Relaxed point defects in AlCdSbSe (Pca21)

Each is one defect in a periodic cell, named by the atoms that it adds and removes. Nearby atoms may have rearranged, and its site needn't be the most stable one. Unless it was free, the lattice is the bulk crystal's, which may come from another functional.

One Se vacancy (Al16Cd16Sb16Se15), relaxed in r2SCAN+rVV10:
63
Lattice="-7.4921 -8.5488 7.1163 0 -17.0975 14.2326 14.9842 17.0975 0" pbc="T T T"
Se 4.168 3.321 2.847
Se 11.754 11.769 2.801
Al -0.547 -1.147 3.425
Al 3.259 1.154 3.447
Al 10.763 9.639 3.444
Al 6.932 7.384 3.457
Sb -0.754 -1.025 6.075
Sb 3.026 0.992 6.09
Sb 6.738 7.567 6.095
Sb 10.528 9.555 6.087
Se 6.917 3.224 6.349
Se -0.58 -5.365 6.391
Se 3.213 -3.217 6.364
Se 10.702 5.342 6.402
Al 0.523 -7.46 6.97
Al 4.31 -1.142 7.001
Al 8.004 1.14 6.974
Al 11.831 7.417 6.971
Cd 0.669 -3.096 7.234
Cd 4.353 3.144 7.203
Cd 8.142 5.486 7.246
Cd -3.138 -5.423 7.286
Sb -2.944 -9.534 9.638
Sb 0.697 -7.545 9.638
Sb 4.589 -1.057 9.642
Sb 8.266 1.058 9.62
Se -6.939 -11.777 9.936
Se 4.3 -5.338 9.913
Se 0.56 -3.222 9.932
Se 11.869 3.223 9.97
Al 7.172 -1.241 10.395
Al 3.199 -7.433 10.527
Al -0.482 -9.713 10.636
Al 10.747 1.152 10.557
Cd -4.383 -11.601 10.788
Cd -0.749 -5.457 10.77
Cd 3.099 -3.056 10.835
Cd 6.787 3.059 10.824
Sb 6.819 -1.081 13.078
Sb 3.004 -7.518 13.176
Sb 10.515 1.043 13.204
Sb -0.658 -9.665 13.307
Se 10.647 -3.187 13.275
Se 6.973 -5.342 13.52
Se -0.409 -13.737 13.629
Se 3.067 -11.711 13.613
Al 0.531 -15.924 14.091
Al 4.256 -9.659 14.128
Al 8.033 -7.454 14.136
Al 11.722 -1.154 14.067
Cd -2.975 -14.017 14.317
Cd 4.416 -5.486 14.402
Cd 8.227 -3.047 14.403
Cd 0.707 -11.389 15.161
Sb -3.041 -18.154 16.734
Sb 0.788 -16.124 16.729
Sb 4.436 -9.588 16.77
Sb 8.243 -7.578 16.788
Se -6.919 -20.33 17.058
Cd 2.508 -11.496 17.61
Cd -4.421 -20.172 18.046
Cd -0.785 -14.323 18.044
Cd 6.914 -5.485 18.057
